TaNbGe (Pnma)

The starting structure is a guess, made by putting other elements into another crystal's structure, and relaxing or resizing it with learned potentials.

Structure relaxed by r2SCAN in our DFT code. Also run on that structure: the hybrid HSE06 (our DFT code). Relaxed separately: PBEsol (our DFT code) and the machine-learned potential SevenNet-l3i5.

Computing times, on virtual CPUs of a shared AMD EPYC server
Method | k-points | One run
r2SCAN (our DFT code) | 5×10×4 | 1.7 min on 1 CPU
r2SCAN (VASP) | 5×10×4 | not given
PBEsol (our DFT code) | 5×10×4 | 64 s on 1 CPU
r2SCAN+SOC (our DFT code) | 5×10×4 | 1.9 min on 2 CPUs
HSE06 (our DFT code) | 5×10×4 | 80 s on 8 CPUs
HSE03 (our DFT code) | 5×10×4 | 1.7 min on 8 CPUs
SevenNet-l3i5 | n/a | under 1 s on 1 CPU
PBEsol+DMFT (w2dynamics) | 10×6×4 | not given
One run is the wall time to compute the 12-atom cell from scratch, at fixed geometry with those k-points, plus any analysis of its bands, orbitals and charges, which differs between methods. DMFT's k-points and times are for primitive cells, which can have fewer atoms, and one run covers its bands and all the iterations of its loop.

HSE06 tends to make a metal's bands too wide and its moments too large, so a GGA is often nearer to measurement. The density of states is a broadened average over interpolated bands, and can be 20% or more from the value at the Fermi level itself.

Property | Method and value
Formation energy (eV/atom) | r2SCAN gives −0.468, PBEsol gives −0.458, SevenNet-l3i5 gives −0.367
Volume per atom (Å³) | r2SCAN gives 17.02, PBEsol gives 16.71, SevenNet-l3i5 gives 17.37
Bulk modulus (GPa) | PBEsol gives 201, SevenNet-l3i5 gives 189
Density of states within 0.4 eV of E_F (states/eV per atom) | r2SCAN gives 0.37, HSE06 gives 0.30, PBEsol gives 0.40
Shear modulus (GPa) | PBEsol gives 103, SevenNet-l3i5 gives 60
Debye temperature from elasticity (K) | PBEsol gives 389, SevenNet-l3i5 gives 301

It has no band gap in r2SCAN, and the states at the Fermi level are mainly Nb d and Ta d. It has none in HSE06 or HSE03 either. Dynamical mean-field theory (PBEsol+DMFT in w2dynamics; U = 3 eV and J = 0.48 eV on Nb d) describes the paramagnet at 600 K. Such results depend on U and J. The paramagnet is a Fermi liquid. It has a mass enhancement of 1.1 and no large unscreened d moment.

At 0 K, PBEsol finds no imaginary vibration at the zone centre.

The crystal is orthorhombic (Pnma). Its primitive cell in extended XYZ format, in Å:
12
Lattice="6.8034 0 0 0 3.5405 0 0 0 8.479" pbc="T T T"
Ge 5.079 0.885 7.295
Ge 1.724 2.655 1.184
Ge 5.126 2.655 3.055
Ge 1.677 0.885 5.424
Nb 3.719 0.885 1.463
Nb 3.084 2.655 7.016
Nb 6.486 2.655 5.702
Nb 0.318 0.885 2.777
Ta 4.342 0.885 4.777
Ta 2.462 2.655 3.702
Ta 5.863 2.655 0.538
Ta 0.94 0.885 7.941